Relaxed structures: amorphous SiO2/HfO2 with an oxide layer of 75% Ba and 25% Ac

Each slab has the added oxide between SiO2 below and HfO2 above. Learned potentials melted, quenched and relaxed it. DFT then relaxed only its middle, for up to 12 steps.

A slab (Ac2Ba6Hf24O105Si24), relaxed in r2SCAN:
161
Lattice="10.5 0 0 0 10.5 0 0 0 30" pbc="T T F"
O 3.003 5.303 5.296
O 2.218 7.992 5.329
O 0.328 6.162 5.529
O 0.389 10.054 5.566
O 3.948 2.685 5.85
Si 1.937 6.441 5.834
O 3.007 0.001 5.859
O 8.006 0.011 5.987
Si 4.059 4.326 6.142
O 5.602 4.932 6.076
O 9.13 8.247 6.055
Si 1.809 9.397 6.091
O 8.254 5.712 6.294
Si 9.542 6.713 6.407
Si 9.46 9.825 6.35
Si 3.913 1.186 6.568
O 5.473 0.71 6.724
Si 6.841 5.403 7.073
Si 6.946 0.243 7.23
O 2.064 6.485 7.459
O 3.537 4.511 7.623
O 1.465 8.93 7.654
O 9.767 10.467 7.84
O 6.519 6.773 7.897
O 10.076 6.903 7.934
O 3.166 1.264 8.014
O 7.048 4.171 8.129
O 6.835 9.361 8.1
O 7.665 1.368 8.182
Si 1.074 7.456 8.294
Si 2.691 5.258 8.692
Si 9.141 1.09 8.856
O 1.314 4.538 8.993
Si 6.793 7.977 8.956
O 10.055 2.446 9.092
Si 2.769 0.993 9.608
O 3.591 6.009 9.706
O 8.23 7.807 9.681
Si 6.796 4.091 9.781
O 1.538 7.49 9.786
Si 0.678 3.294 9.885
O 5.968 2.743 9.971
O 5.515 7.877 9.959
O 1.853 10.184 9.97
O 1.913 2.288 10.148
O 8.954 0.404 10.286
O 4.148 0.885 10.362
O 5.97 5.357 10.354
O 8.171 4.153 10.627
Si 4.885 6.512 10.613
Si 1.531 8.814 10.826
Si 5.393 1.661 11.061
Si 9.001 7.944 11.132
O 6.469 0.465 11.179
O 0.117 4.036 11.196
O 10.45 8.714 11.181
Si 7.996 0.145 11.609
O 9.218 6.406 11.627
Si 9.207 4.763 11.739
O 8.047 8.984 11.929
O 2.598 8.617 11.966
O 4.365 6.67 12.094
O 4.916 2.506 12.31
O 8.464 0.933 12.856
Si 3.641 7.863 13.095
O 9.052 4.283 13.234
Ba 0.36 1.706 13.29
O 4.848 8.733 13.641
O 2.847 1.488 13.714
Si 4.302 2.172 13.847
O 2.791 7.219 14.262
O 5.39 1.199 14.535
Ba 7.127 9.812 14.645
O 4.229 3.533 14.728
Si 8.874 4.295 14.964
O 10.296 10.482 15.019
Ba 5.188 5.819 15.146
O 7.323 4.032 15.297
O 9.856 3.027 15.417
O 9.238 5.736 15.532
Ba 3.14 10.062 15.598
Ba 0.11 7.828 16.13
Hf 10.009 1.163 16.551
O 7.948 0.858 16.668
Ac 5.996 2.462 16.67
Ba 2.313 3.567 16.774
O 8.053 8.409 16.831
O 1.493 1.085 16.927
O 4.745 0.477 17.087
O 1.049 5.648 17.232
O 4.793 4.772 17.381
O 10.039 10.158 18.031
Hf 7.917 9.874 18.09
Ac 8.414 5.784 18.271
O 10.288 2.161 18.585
O 6.08 9.246 18.694
O 10.178 7.391 18.808
O 2.837 9.745 18.795
O 6.364 1.45 18.933
O 3.085 1.807 18.929
O 3.028 7.079 18.928
Hf 1.275 0.617 19.011
O 6.299 6.625 18.976
Hf 4.669 0.23 19.09
Hf 1.227 5.97 19.132
Hf 4.533 5.66 19.185
O 2.633 4.52 19.436
O 7.893 3.764 19.474
O 10.273 4.791 19.857
O 8.216 9.378 20.071
Hf 9.778 2.953 20.322
O 4.987 4.039 20.301
Hf 6.381 8.109 20.414
Hf 6.554 2.676 20.473
Hf 3.17 2.938 20.532
Hf 2.868 8.439 20.456
Hf 9.876 8.355 20.54
O 0.998 9.631 20.479
O 4.645 9.387 20.7
O 1.208 1.956 20.802
O 8.217 6.999 20.932
O 4.7 1.585 20.963
O 8.272 1.734 21.032
O 4.669 6.872 20.961
O 1.238 7.061 20.966
O 2.957 2.882 22.616
O 6.454 2.883 22.612
O 9.955 2.884 22.613
O 2.958 8.13 22.599
O 6.461 8.133 22.598
O 9.964 8.13 22.597
O 2.959 0.355 22.803
O 6.458 0.357 22.807
O 9.96 0.356 22.801
O 2.961 5.6 22.799
O 6.459 5.603 22.791
O 9.959 5.603 22.797
Hf 1.209 1.471 23.095
Hf 4.708 1.472 23.099
Hf 8.21 1.472 23.096
Hf 1.211 6.718 23.079
Hf 4.709 6.719 23.078
Hf 8.21 6.721 23.077
Hf 2.959 4.135 24.197
Hf 6.458 4.138 24.192
Hf 9.957 4.136 24.195
Hf 2.959 9.379 24.187
Hf 6.46 9.381 24.189
Hf 9.961 9.379 24.184
O 1.209 0.024 24.616
O 4.706 0.027 24.622
O 8.212 0.028 24.617
O 1.205 2.837 24.57
O 4.71 2.84 24.573
O 8.207 2.842 24.568
O 1.209 5.28 24.613
O 4.71 5.284 24.613
O 8.206 5.286 24.611
O 1.209 8.082 24.555
O 4.713 8.087 24.55
O 8.212 8.088 24.55

A slab (Ac2Ba6Hf24O105Si24), relaxed in r2SCAN:
161
Lattice="10.5 0 0 0 10.5 0 0 0 29" pbc="T T F"
O 2.867 2.865 5.044
O 5.545 3.432 5.011
O 0.218 3.483 5.006
O 0.972 0.906 5.143
O 7.656 1.917 5.08
O 0.403 8.743 5.2
O 8.999 10.304 5.199
O 10.279 6.094 5.317
O 8.203 4.44 5.415
Si 1.363 2.436 5.533
Si 7.058 3.302 5.628
O 2.228 7.192 5.729
Si 0.024 10.211 5.721
Si 9.795 4.607 5.767
Si 7.805 0.562 5.944
Si 4.264 2.882 5.89
Si 0.621 7.326 5.94
O 6.435 10.212 5.94
O 4.045 9.175 6.19
O 4.459 1.349 6.419
Si 3.308 7.849 6.738
Si 5.028 10.358 6.723
O 4.31 6.599 7.028
O 4.238 3.925 7.148
O 1.403 2.57 7.155
O 6.815 3.069 7.199
O 10.083 4.404 7.378
O 0.079 10.281 7.358
O 8.265 0.832 7.49
O 0.199 7.421 7.524
O 2.075 5.135 7.56
Si 3.682 5.298 7.781
Si 1.043 3.939 7.954
O 2.537 8.238 8.127
O 5.268 10.115 8.302
Si 9.358 0.05 8.411
Si 7.358 4.082 8.352
O 6.989 5.545 8.395
Si 1.109 7.927 8.78
O 8.333 3.261 9.309
O 3.993 5.199 9.334
O 8.789 9.362 9.339
O 9.967 1.207 9.398
O 0.618 3.536 9.468
O 0.937 9.238 9.83
Si 9.724 2.716 9.89
Si 5.21 9.944 9.914
O 1.142 6.92 10.103
O 4.857 8.319 10.056
O 6.699 10.291 10.51
O 4.13 0.268 10.703
Si 8.041 9.451 10.831
Ba 2.114 1.556 10.9
Si 4.274 4.787 10.877
O 5.879 4.429 11.024
Si 1.212 8.246 11.131
Si 4.247 7.79 11.433
O 7.58 8.012 11.413
O 9.762 2.702 11.491
O 3.258 3.772 11.514
O 8.615 5.09 11.482
O 4.074 6.213 11.652
O 2.72 8.328 11.749
O 8.996 10.161 11.937
Si 7.069 4.848 12.034
O 0.186 8.233 12.365
Si 9.156 3.856 12.49
O 5.223 8.298 12.629
O 1.032 0.167 12.703
Si 6.789 7.762 12.841
O 7.58 3.563 12.95
O 6.654 6.115 12.951
Si 10.231 9.776 12.988
Ba 1.846 5.672 13.388
O 10.187 4.208 13.622
Ba 3.485 9.946 13.946
O 7.447 8.4 14.096
O 9.842 9.744 14.549
O 3.634 1.59 15.329
Ba 8.599 6.014 15.308
O 0.683 7.089 15.497
O 2.154 4.516 15.564
O 3.406 7.331 15.59
Ba 0.621 2.222 15.704
O 1.891 10.043 15.948
O 7.285 3.956 16.049
Ba 4.747 3.729 16.246
O 5.051 9.747 16.2
Ac 7.539 9.97 16.202
Hf 0.309 8.917 16.355
O 6.529 7.285 16.549
Hf 2.002 6.069 16.695
Hf 3.437 0.528 16.953
Hf 4.673 7.832 17.027
O 9.02 7.999 17.05
O 9.76 10.407 17.425
O 9.609 2.767 17.683
O 3.79 5.914 17.697
O 7.022 1.548 17.775
O 1.834 1.614 17.82
Hf 7.687 3.468 17.86
O 8.633 5.413 18.073
O 0.931 5.553 18.237
O 3.608 9.222 18.159
O 4.327 1.807 18.27
Hf 7.534 7.137 18.341
O 0.908 8.411 18.303
O 7.481 9.199 18.634
O 6.055 4.48 18.724
O 5.655 7.268 19.02
Hf 9.572 9.307 19.165
Hf 10.1 1.877 19.414
Hf 2.686 2.177 19.522
Hf 10.059 5.189 19.526
Hf 4.618 5.582 19.534
Hf 2.306 9.041 19.634
Ac 6.053 0.488 19.659
O 0.714 0.073 19.763
O 0.93 3.301 19.796
O 9.048 7.245 19.91
O 8.795 3.591 20.02
O 8.654 0.45 20.086
O 3.559 3.886 20.071
O 3.158 7.272 20.13
O 3.348 0.3 20.156
O 4.821 2.027 21.711
O 10.072 2.028 21.713
O 4.824 5.529 21.713
O 10.074 5.529 21.714
O 4.823 9.027 21.713
O 10.073 9.028 21.712
O 2.294 2.026 21.907
O 7.545 2.026 21.907
O 2.294 5.524 21.908
O 7.545 5.525 21.908
O 2.295 9.023 21.908
O 7.544 9.025 21.908
Hf 3.408 0.275 22.195
Hf 8.658 0.275 22.195
Hf 3.408 3.774 22.196
Hf 8.66 3.774 22.196
Hf 3.409 7.275 22.198
Hf 8.659 7.276 22.197
Hf 0.823 2.024 23.296
Hf 6.072 2.023 23.297
Hf 0.823 5.523 23.299
Hf 6.073 5.523 23.298
Hf 0.823 9.022 23.298
Hf 6.073 9.023 23.297
O 1.968 0.273 23.719
O 4.776 0.279 23.669
O 7.218 0.273 23.719
O 10.027 0.277 23.67
O 1.969 3.773 23.722
O 4.777 3.777 23.668
O 7.219 3.773 23.721
O 10.026 3.777 23.671
O 1.967 7.271 23.721
O 4.776 7.278 23.672
O 7.217 7.273 23.72
O 10.026 7.279 23.672

A slab (Ac2Ba6Hf24O105Si24), relaxed in r2SCAN:
161
Lattice="10.5 0 0 0 10.5 0 0 0 30" pbc="T T F"
O 1.528 5.65 5.364
O 10.086 7.745 5.463
O 4.692 8.739 5.505
O 2.846 0.21 5.613
O 0.362 1.265 5.639
O 2.357 2.89 5.565
O 7.409 8.107 5.552
O 3.949 4.829 5.989
Si 0.961 7.053 6.045
O 2.122 8.178 5.984
O 8.904 10.155 6.033
Si 1.901 1.433 6.127
Si 2.369 4.428 6.119
Si 8.849 8.543 6.184
Si 3.306 9.261 6.211
O 8.444 2.309 6.265
O 6.804 4.389 6.277
Si 5.981 8.136 6.315
Si 9.491 1.085 6.485
Si 5.364 5.053 6.759
O 5.612 6.641 6.798
Si 8.04 3.655 7.088
O 9.398 4.539 7.34
O 1.598 4.3 7.574
O 0.579 6.617 7.563
O 6.166 9.104 7.623
O 1.927 1.31 7.76
O 8.875 8.168 7.759
O 3.611 9.394 7.811
O 9.86 1.13 8.072
Si 0.256 5.11 8.078
O 5.057 4.369 8.19
O 7.438 3.297 8.565
Si 4.966 9.235 8.702
Si 0.757 1.27 8.876
O 5.085 0.252 9.203
Si 6.081 3.801 9.316
Si 8.585 8.288 9.426
O 0.458 5.185 9.708
O 0.907 2.566 9.784
O 4.807 8.075 9.779
O 0.777 0.069 9.905
O 7.805 6.949 9.918
O 7.622 9.477 10.131
O 5.385 2.641 10.151
O 3.058 6.181 10.211
O 10.03 8.337 10.168
O 2.228 8.588 10.335
Si 4.805 1.183 10.46
O 6.581 4.779 10.467
Si 3.487 7.676 10.657
O 3.244 1.375 10.814
Si 1.743 5.346 10.761
Si 0.791 9.212 10.77
Si 1.994 2.397 11.044
O 2.553 3.917 11.03
Si 7.387 5.996 11.192
O 5.694 0.466 11.592
Si 7.11 10.103 11.591
Ba 9.178 2.944 11.695
O 8.613 5.525 12.064
O 1.074 1.972 12.228
O 1.381 5.892 12.199
O 6.17 6.49 12.193
O 4.023 7.877 12.185
O 8.196 0.518 12.281
O 0.721 9.353 12.345
O 6.609 8.938 12.69
Si 5.488 7.759 12.959
Ba 3.827 4.889 13.225
Ba 10.16 7.248 13.565
O 9.803 2.475 14.046
O 3.275 2.57 14.054
Ac 1.052 0.592 14.191
O 5.116 7.465 14.483
Ba 7.63 0.205 14.838
O 9.756 9.452 14.963
Si 9.309 2.768 15.53
O 7.724 2.822 15.619
Si 3.461 2.867 15.618
O 3.858 4.431 15.862
O 0.997 6.781 16.014
O 2.507 9.772 16.116
O 9.928 1.413 16.339
O 4.588 1.832 16.318
O 10.184 3.946 16.318
O 2.14 2.247 16.417
Ac 3.635 7.293 16.622
Hf 3.399 0.536 17.339
Ba 0.056 9.165 17.313
Hf 0.334 5.605 17.401
Ba 6.309 3.78 17.5
Hf 0.391 2.423 17.813
O 4.385 9.26 17.986
O 9.123 6.018 18.284
O 5.081 6.267 18.27
O 1.627 0.878 18.421
O 1.356 4.12 18.42
O 8.926 2.795 18.47
O 1.511 6.715 18.69
O 8.535 0.013 19.004
O 4.66 0.977 19.068
O 4.742 3.957 19.654
O 7.326 7.735 19.804
O 1.516 9.245 19.779
Hf 4.801 9.482 19.94
Hf 8.649 1.738 20.069
O 0.244 2.34 20.079
Hf 4.908 5.893 20.147
Hf 8.588 6.185 20.207
Hf 1.5 0.652 20.45
O 6.848 2.39 20.416
Hf 1.508 3.994 20.415
O 3.796 7.776 20.359
Hf 1.643 7.466 20.47
O 9.903 7.757 20.535
Hf 8.413 9.208 20.487
Hf 4.854 2.244 20.567
O 2.752 2.469 20.672
O 10.291 5.075 20.931
O 2.926 5.388 20.928
O 6.785 5.371 20.882
O 10.055 0.073 21.033
O 6.563 10.075 20.951
O 3.393 10.461 21.021
O 1.434 1.324 22.585
O 4.935 1.323 22.587
O 8.437 1.326 22.586
O 1.437 6.572 22.584
O 4.936 6.573 22.582
O 8.435 6.575 22.584
O 1.44 4.047 22.781
O 4.938 4.046 22.782
O 8.438 4.048 22.78
O 1.442 9.298 22.782
O 4.938 9.296 22.782
O 8.438 9.298 22.781
Hf 3.189 5.161 23.069
Hf 6.688 5.162 23.068
Hf 10.189 5.162 23.067
Hf 3.191 10.412 23.072
Hf 6.688 10.412 23.071
Hf 10.19 10.411 23.069
Hf 1.438 2.575 24.17
Hf 4.938 2.576 24.171
Hf 8.439 2.576 24.169
Hf 1.439 7.825 24.169
Hf 4.938 7.824 24.169
Hf 8.437 7.826 24.169
O 3.186 1.284 24.541
O 6.688 1.283 24.541
O 10.188 1.279 24.542
O 3.19 6.533 24.538
O 6.686 6.532 24.539
O 10.187 6.53 24.539
O 3.189 3.724 24.599
O 6.689 3.724 24.596
O 10.188 3.721 24.592
O 3.189 8.973 24.6
O 6.688 8.973 24.597
O 10.189 8.97 24.592

A slab (Ac2Ba6Hf24O105Si24), relaxed in r2SCAN:
161
Lattice="10.5 0 0 0 10.5 0 0 0 30" pbc="T T F"
O 2.196 9.582 5.338
O 3.457 1.497 5.477
O 4.907 9.695 5.496
O 2.229 6.995 5.622
O 3.56 4.339 5.72
O 10.252 8.343 5.853
Si 3.481 10.419 5.908
Si 1.383 8.343 6.056
O 7.583 8.795 6.108
Si 3.714 2.834 6.407
Si 2.72 5.62 6.386
O 10.402 2.577 6.617
Si 6.082 9.27 6.572
O 9.355 0.16 6.693
O 1.267 4.969 6.707
Si 9.071 9.065 6.764
O 5.261 2.635 6.927
O 6.335 0.138 7.388
Si 0.986 3.529 7.381
O 5.471 8.047 7.436
Si 9.438 1.567 7.473
O 2.467 2.821 7.503
O 3.37 10.364 7.548
O 7.912 2.169 7.626
O 3.667 6.087 7.633
Si 6.341 1.71 7.743
O 1.453 8.596 7.662
Si 4.519 7.212 8.445
O 9.073 8.654 8.352
Si 2.511 9.425 8.566
O 0.241 3.894 8.755
O 10.253 1.353 8.867
Ba 6.825 4.626 9.029
O 9.43 6.233 9.093
O 3.45 8.221 9.156
O 6.049 1.976 9.269
O 7.087 7.315 9.442
Si 8.624 7.586 9.507
O 1.82 10.384 9.641
Si 10.26 5.01 9.813
O 4.9 6.393 9.838
Si 0.524 0.744 10.153
O 9.152 4.164 10.671
O 0.971 5.578 10.668
Ba 6.647 10.175 10.711
O 9.032 8.042 11.005
O 10.049 10.277 10.987
O 0.857 1.989 11.079
Si 4.616 6.974 11.38
O 1.12 8.11 11.381
O 6.843 4.292 11.515
O 3.161 6.399 11.719
O 4.709 8.601 11.682
Si 1.577 6.61 11.771
Si 10.212 8.857 11.826
Si 8.398 4.376 12.108
O 6.391 1.519 12.199
O 2.896 2.547 12.386
Si 1.284 2.355 12.623
Si 6.44 3.021 12.563
O 5.623 6.656 12.639
O 9.106 5.593 12.849
O 0.415 3.73 12.92
Si 5.475 8.292 13.236
O 7.983 3.256 13.269
O 5.161 3.644 13.305
O 1.092 6.247 13.266
O 10.12 9.065 13.372
O 6.787 9.161 13.353
Si 3.762 2.861 13.718
Si 10.483 5.125 13.688
O 0.964 1.285 13.754
Ba 8.869 0.595 14.31
O 4.178 1.489 14.494
O 2.882 3.906 14.541
O 4.501 8.214 14.506
O 10.146 4.944 15.207
Ba 1.924 9.853 15.319
Ac 4.408 5.707 15.465
Si 4.546 1.82 16.113
O 5.07 3.344 16.106
Ba 7.777 3.79 16.261
O 9.842 2.079 16.371
Ac 1.296 3.53 16.43
Ba 6.808 8.816 16.496
O 5.798 0.907 16.636
O 3.076 1.355 16.733
O 2.496 5.83 16.734
O 9.044 10.063 16.668
O 6.343 6.18 16.759
Hf 9.754 0.818 17.962
O 1.148 10.207 18.114
O 4.305 7.562 18.435
O 7.933 2.084 18.466
O 0.661 4.837 18.46
O 8.036 4.885 18.526
O 0.989 2.205 18.566
O 4.444 5.084 18.567
O 0.831 7.404 18.583
O 8.027 7.425 18.596
Hf 6.068 1.164 18.724
O 4.366 2.365 18.666
Hf 2.62 6.183 18.698
Hf 6.19 6.136 18.788
Hf 2.689 0.972 18.901
O 4.468 10.34 18.902
Hf 9.672 6.129 19.039
O 6.954 9.934 18.995
O 9.602 9.974 19.736
Hf 0.846 8.912 19.916
Hf 0.826 3.518 20.125
Hf 7.987 3.47 20.102
Hf 4.367 3.723 20.113
Hf 4.236 8.72 20.06
Hf 8.018 8.751 20.103
O 2.559 4.739 20.173
O 6.226 4.699 20.277
O 2.508 9.983 20.314
O 6.216 2.143 20.544
O 9.637 4.794 20.505
O 2.649 7.468 20.484
O 6.1 7.631 20.46
O 2.63 2.231 20.576
O 9.65 2.269 20.576
O 9.702 7.508 20.584
O 0.895 3.405 22.22
O 4.394 3.403 22.221
O 7.897 3.405 22.22
O 0.895 8.653 22.202
O 4.392 8.652 22.201
O 7.894 8.652 22.204
O 0.897 0.882 22.411
O 4.399 0.879 22.41
O 7.899 0.881 22.412
O 0.895 6.126 22.403
O 4.397 6.127 22.404
O 7.896 6.126 22.403
Hf 2.648 1.996 22.706
Hf 6.148 1.995 22.707
Hf 9.647 1.997 22.706
Hf 2.646 7.244 22.686
Hf 6.147 7.243 22.686
Hf 9.647 7.242 22.686
Hf 0.896 4.663 23.799
Hf 4.396 4.664 23.8
Hf 7.896 4.663 23.801
Hf 0.897 9.907 23.789
Hf 4.397 9.905 23.789
Hf 7.898 9.907 23.791
O 2.648 0.557 24.226
O 6.149 0.556 24.229
O 9.648 0.555 24.228
O 2.644 3.371 24.175
O 6.146 3.372 24.175
O 9.645 3.371 24.175
O 2.645 5.813 24.22
O 6.146 5.813 24.222
O 9.646 5.812 24.221
O 2.648 8.618 24.155
O 6.145 8.618 24.153
O 9.649 8.616 24.154

A slab (Ac2Ba6Hf24O105Si24), relaxed in r2SCAN:
161
Lattice="10.5 0 0 0 10.5 0 0 0 30" pbc="T T F"
O 2.8 1.732 5.237
O 3.78 4.45 5.33
O 2.109 9.531 5.469
O 5.702 6.305 5.585
O 2.849 6.98 5.662
Si 3.501 2.99 6.019
Si 4.111 5.93 5.981
O 8.087 7.658 6.055
Si 2.239 0.499 6.167
Si 1.842 8.138 6.311
O 0.204 7.961 6.367
O 4.866 2.257 6.509
O 8.111 5.045 6.457
Si 7.133 6.383 6.457
O 0.777 1.049 6.594
O 9.102 10.183 6.572
Si 9.228 8.556 6.824
O 8.94 2.442 6.882
Si 9.775 1.052 7.181
O 2.535 3.349 7.284
O 3.264 0.193 7.449
Si 8.142 3.76 7.483
O 4.159 5.885 7.604
O 6.579 3.515 7.76
O 2.259 8.384 7.88
Si 5.511 2.351 7.983
O 6.653 6.576 7.999
O 4.837 8.443 8.013
Si 3.508 9.333 8.342
Si 5.133 6.892 8.448
O 8.918 8.432 8.415
O 6.283 1.079 8.629
O 9.939 0.973 8.801
Si 2.794 3.078 8.853
O 8.663 4.085 8.993
O 4.367 2.756 9.052
O 1.975 1.673 9.279
O 2.179 4.189 9.829
Si 0.554 1.229 9.932
Si 9.347 9.139 9.924
O 3.478 9.71 9.874
O 5.18 6.694 10.028
Si 6.891 0.749 10.121
O 7.996 10.049 10.232
Si 7.904 3.76 10.447
O 0.031 5.519 10.384
O 0.212 10.159 10.497
O 7.578 2.153 10.641
O 6.411 4.446 10.622
O 0.221 2.609 10.798
Si 0.859 4.178 10.809
O 9.598 7.877 10.89
O 5.639 0.242 11.032
Si 6.136 5.97 11.143
Si 4.139 10.048 11.323
Si 9.354 6.223 11.401
O 7.617 6.616 11.445
O 8.785 4.448 11.624
O 4.378 8.57 11.993
O 3.179 0.486 12.153
O 1.388 4.383 12.345
O 5.124 6.053 12.42
O 10.256 6.371 12.822
O 2.478 6.819 12.758
Si 4.088 7.256 12.971
Ba 4.674 2.607 13.072
Ba 1.139 9.539 13.148
Si 1.257 5.783 13.222
Ba 7.055 9.128 13.219
O 9.337 0.203 13.432
O 5.984 0.692 13.928
Ba 9.306 2.861 13.988
O 4.489 7.659 14.425
O 1.426 5.482 14.762
O 7.05 3.252 14.887
Si 9.347 10.336 15.045
O 8.654 8.861 15.173
O 4.384 2.437 15.477
O 0.408 10.398 15.487
Hf 6.288 1.47 15.729
O 8.373 0.875 15.873
O 9.932 4.305 16.014
Si 0.947 4.789 16.256
O 1.958 3.531 16.542
Ac 7.256 4.808 16.754
Ba 3.926 8.104 16.89
O 5.621 10.409 16.897
Hf 3.927 3.403 17.179
O 4.853 5.161 17.217
O 1.375 5.928 17.345
O 5.938 2.501 17.602
Ac 8.002 8.826 17.596
O 8.738 6.455 17.703
Ba 1.167 0.949 17.997
O 6.007 7.307 18.096
O 3.483 2.041 18.625
Hf 5.204 0.774 18.753
O 10.105 9.63 18.805
O 3.71 9.854 18.936
O 3.388 4.529 19.16
O 10.41 4.477 19.215
O 7.008 4.887 19.292
O 6.839 10.227 19.271
Hf 1.645 5.732 19.355
Hf 5.106 6.016 19.385
O 3.16 7.131 19.45
Hf 8.94 5.969 19.576
O 0.243 6.994 20.084
O 8.279 7.772 20.117
O 5.324 2.221 20.416
O 8.616 2.388 20.379
O 1.529 2.209 20.482
Hf 3.376 3.152 20.63
Hf 3.536 8.82 20.643
Hf 10.241 8.926 20.601
O 5.333 7.563 20.7
Hf 10.354 3.257 20.818
Hf 6.933 3.417 20.764
Hf 6.836 9.012 20.832
O 1.649 9.572 21.087
O 1.717 4.695 21.191
O 5.124 4.711 21.166
O 8.682 4.785 21.291
O 8.647 9.97 21.329
O 5.056 10.061 21.261
O 3.393 3.515 22.871
O 6.893 3.514 22.873
O 10.392 3.516 22.874
O 3.393 8.764 22.872
O 6.892 8.764 22.872
O 10.392 8.766 22.871
O 3.393 0.791 23.067
O 6.893 0.792 23.069
O 10.393 0.792 23.068
O 3.393 6.042 23.069
O 6.894 6.041 23.069
O 10.394 6.043 23.065
Hf 1.642 4.929 23.356
Hf 5.143 4.929 23.356
Hf 8.643 4.929 23.356
Hf 1.642 10.179 23.353
Hf 5.143 10.179 23.356
Hf 8.642 10.18 23.356
Hf 3.393 2.265 24.455
Hf 6.893 2.266 24.457
Hf 10.393 2.265 24.457
Hf 3.393 7.515 24.456
Hf 6.894 7.514 24.456
Hf 10.393 7.514 24.454
O 1.646 3.559 24.828
O 5.139 3.56 24.829
O 8.64 3.561 24.831
O 1.641 8.81 24.827
O 5.142 8.809 24.829
O 8.642 8.809 24.829
O 1.642 1.119 24.879
O 5.143 1.119 24.88
O 8.643 1.121 24.881
O 1.642 6.369 24.881
O 5.144 6.369 24.881
O 8.646 6.368 24.881

A slab (Ac2Ba6Hf24O105Si24), relaxed in r2SCAN:
161
Lattice="10.5 0 0 0 10.5 0 0 0 30" pbc="T T F"
O 2.996 5.014 5.124
O 5.366 3.873 5.524
O 5.246 6.572 5.464
Si 4.455 5.193 5.827
O 0.257 4.085 6.088
O 7.318 8.254 6.059
Si 1.819 4.564 6.191
O 7.016 1.911 6.263
O 10.146 8.079 6.413
Si 5.887 7.631 6.549
O 3.101 0.407 6.645
O 2.465 3.141 6.712
Si 5.922 2.995 6.785
O 4.772 8.794 6.802
O 1.563 6.036 6.855
Si 8.675 8.676 6.897
O 8.685 10.321 6.946
O 2.119 8.527 7.231
Si 8.118 1.306 7.297
Si 0.922 7.451 7.294
Si 3.167 1.871 7.393
O 9.255 2.443 7.408
Si 3.418 9.474 7.378
O 4.739 2.2 7.541
Si 10.026 3.853 7.541
O 4.248 5.209 7.484
O 6.521 4.073 7.876
O 9.201 5.213 7.942
O 6.17 6.789 7.922
O 8.483 7.932 8.322
Si 5.619 5.339 8.395
O 7.323 1.287 8.712
O 0.644 3.569 8.695
O 2.486 1.594 8.848
Si 9.276 6.598 8.841
O 0.328 7.123 8.787
O 3.622 9.763 8.98
Si 1.383 2.478 9.701
O 5.302 5.31 9.92
Si 6.732 1.399 10.193
O 8.687 6.272 10.314
O 0.137 1.66 10.422
O 5.727 0.191 10.477
O 5.998 2.792 10.487
Si 4.35 9.631 10.479
O 9.025 3.688 10.733
O 5.077 8.224 10.71
O 2.248 3.099 10.903
O 8.073 1.225 11.13
Si 5.631 4.236 11.063
Ba 7.449 8.712 11.241
Si 9.389 2.206 11.331
Si 8.566 5.058 11.467
O 3.451 10.063 11.73
O 6.931 4.882 11.789
O 4.351 4.249 11.972
Si 2.75 3.927 12.209
O 1.847 5.185 12.457
O 9.661 2.397 12.902
O 9.115 5.505 12.854
Ba 2.977 7.394 12.912
O 2.904 3.045 13.597
O 8.073 8.258 13.618
O 8.925 0.198 13.896
Ba 4.086 0.453 14.092
O 5.179 8.161 14.062
Ac 6.934 6.125 14.18
Si 9.076 1.751 14.351
O 4.261 5.333 14.544
O 7.512 2.21 14.574
Ba 0.356 4.697 14.718
Si 8.298 9.427 14.712
O 5.087 2.862 14.94
Si 3.743 3.844 14.877
O 1.357 7.322 14.967
O 6.794 9.817 15.307
O 10.037 2.245 15.502
Si 5.651 8.627 15.54
Si 6.57 2.927 15.708
O 7.185 4.416 15.853
O 9.261 9.137 15.934
O 8.941 6.361 16.024
O 2.736 3.782 16.108
O 6.313 7.341 16.319
Hf 0.092 7.699 16.375
O 4.486 9.315 16.387
Ba 3.356 6.334 16.971
O 6.341 2.179 17.099
O 0.757 5.991 17.414
Hf 7.619 5.886 17.499
O 1.066 8.913 17.626
O 5.951 4.895 18.014
Ba 0.684 2.358 18.084
Ac 5.769 9.491 18.721
Hf 5.597 2.608 18.934
O 8.839 4.837 18.859
O 4.313 0.992 19.026
O 6.969 7.118 19.018
O 9.476 7.676 19.086
O 9.851 0.4 19.219
O 4.324 7.405 19.242
O 4.05 4.079 19.297
Hf 0.171 5.91 19.304
Hf 0.384 9.177 19.453
O 6.977 1.233 19.583
O 1.257 4.392 19.807
Hf 5.538 5.702 19.853
O 1.412 7.266 20.102
O 6.508 3.794 20.282
O 2.12 9.647 20.335
O 1.947 2.05 20.452
O 7.255 9.351 20.614
Hf 8.49 0.567 20.692
Hf 3.344 0.713 20.795
Hf 2.862 3.826 20.842
Hf 8.202 7.63 20.767
Hf 3.169 7.823 20.823
Hf 8.305 4.262 20.867
O 9.217 2.469 21.202
O 9.61 5.89 21.237
O 7.006 6.005 21.245
O 4.015 5.86 21.301
O 9.693 9.282 21.291
O 4.439 9.409 21.265
O 4.376 2.415 21.356
O 3.128 0.661 22.949
O 8.379 0.662 22.938
O 3.129 4.14 22.947
O 8.38 4.139 22.939
O 3.142 7.65 22.944
O 8.393 7.65 22.934
O 0.409 0.652 23.145
O 5.657 0.652 23.144
O 0.41 4.145 23.145
O 5.658 4.145 23.144
O 0.42 7.649 23.135
O 5.668 7.649 23.132
Hf 4.541 2.399 23.435
Hf 9.793 2.398 23.428
Hf 4.553 5.898 23.426
Hf 9.806 5.896 23.422
Hf 4.553 9.399 23.428
Hf 9.805 9.399 23.42
Hf 1.883 0.65 24.536
Hf 7.136 0.651 24.527
Hf 1.885 4.145 24.535
Hf 7.136 4.145 24.528
Hf 1.891 7.647 24.529
Hf 7.143 7.648 24.52
O 3.179 2.401 24.916
O 8.43 2.4 24.907
O 3.187 5.897 24.899
O 5.998 5.903 24.948
O 8.438 5.897 24.89
O 3.187 9.401 24.9
O 5.999 9.396 24.95
O 8.438 9.402 24.889
O 0.735 2.398 24.958
O 5.988 2.4 24.956
O 0.746 5.901 24.952
O 0.745 9.395 24.951
